Computed properties of Ti4CoHg (P4/mmm)

This crystal was derived from Ti4CoAg (P4/mmm; itself a constructed crystal) by replacing Ag by Hg.

Structure relaxed by PBEsol in the program VASP. Also run on that structure: PBEsol+SOC (VASP). Relaxed separately: the machine-learned potential MACE-MPA-0.

Computing times, on virtual CPUs of a shared Intel Xeon server
Method | k-points | One run
PBEsol (VASP) | 12×12×4 | not given
PBEsol+SOC (VASP) | 12×12×4 | not given
r2SCAN (VASP) | 12×12×4 | not given
mBEEF (VASP) | 12×12×4 | not given
MACE-MPA-0 | n/a | under 1 s on 1 CPU
PBEsol+DMFT (w2dynamics) | 16×16×4 | 17 min on 8 CPUs
One run is the wall time to compute the 6-atom cell from scratch, at fixed geometry with those k-points, plus any analysis of its bands, orbitals and charges, which differs between methods. DMFT's k-points and times are for primitive cells, which can have fewer atoms, and one run covers its bands and all the iterations of its loop.

The anisotropy is the energy with the spins across an axis, as a mean over such directions, less that with them along it. Here that axis is the crystal's main axis of symmetry. It is the spin-orbit part alone, with no dipolar or shape energy, for a perfectly ordered crystal at 0 K, from the magnetic force theorem on a finer k-mesh than the one listed (in the first method, 22×22×6). In tests on 17 metals, PBEsol gave the measured sign for 16, but came within a factor of two for only 10. The spins were started parallel, and another order may lie lower. A review of the runs doubts the spin moment per atom from PBEsol+SOC (VASP), as the run may have ended in a false, metastable or unconverged electronic or spin state.

Method | Formation energy (eV/atom) | Spin moment per atom (μB) | Volume per atom (Å³) | Magnetocrystalline anisotropy (positive for an easy axis), in meV/atom
PBEsol | −0.239 | 0.05 | 15.71 | 0.001
PBEsol+SOC | n/a | 0.00 | n/a | n/a
MACE-MPA-0 | −0.182 | n/a | 16.35 | n/a

It has no band gap in PBEsol, and the states at the Fermi level are mainly Ti d and Co d. Local-orbital PBEsol in the program SIESTA disagrees on the formation energy, giving −0.365 eV/atom. Dynamical mean-field theory (PBEsol+DMFT in w2dynamics; U = 7.3 eV and J = 0.88 eV on Co d; U = 3.7 eV and J = 0.57 eV on Ti d) describes the paramagnet at 600 K. Such results depend on U and J. The paramagnet is a Fermi liquid. It has a mass enhancement of 1.3 and no large unscreened d moment.

At 0 K, MACE-MPA-0 finds no imaginary vibration in a supercell of 24 atoms.

The crystal is tetragonal (P4/mmm). Its primitive cell in fractional coordinates:
a, b, c = 2.957, 2.957, 10.778 Å; α, β, γ = 90°, 90°, 90°
Ti 0 0 0.3071
Ti 0 0 0.6929
Ti 0.5 0.5 0.1367
Ti 0.5 0.5 0.8633
Co 0 0 0
Hg 0.5 0.5 0.5